Relaxed crystal structures

FeSi2 (Fm-3m), relaxed in PBE:
{"group": "Fm-3m", "cell": {"a": 5.388}, "sites": [["Fe", "4a", 0, 0, 0], ["Si", "8c", 0.25, 0.25, 0.25]]}

Ti2Si (Fm-3m), relaxed in PBE:
{"group": "Fm-3m", "cell": {"a": 5.969}, "sites": [["Si", "4a", 0, 0, 0], ["Ti", "8c", 0.25, 0.25, 0.25]]}

Sc2Si (Fm-3m), relaxed in PBE:
{"group": "Fm-3m", "cell": {"a": 6.413}, "sites": [["Si", "4a", 0, 0, 0], ["Sc", "8c", 0.25, 0.25, 0.25]]}

RhAl2 (Fm-3m), relaxed in PBE:
{"group": "Fm-3m", "cell": {"a": 5.87}, "sites": [["Rh", "4a", 0, 0, 0], ["Al", "8c", 0.25, 0.25, 0.25]]}
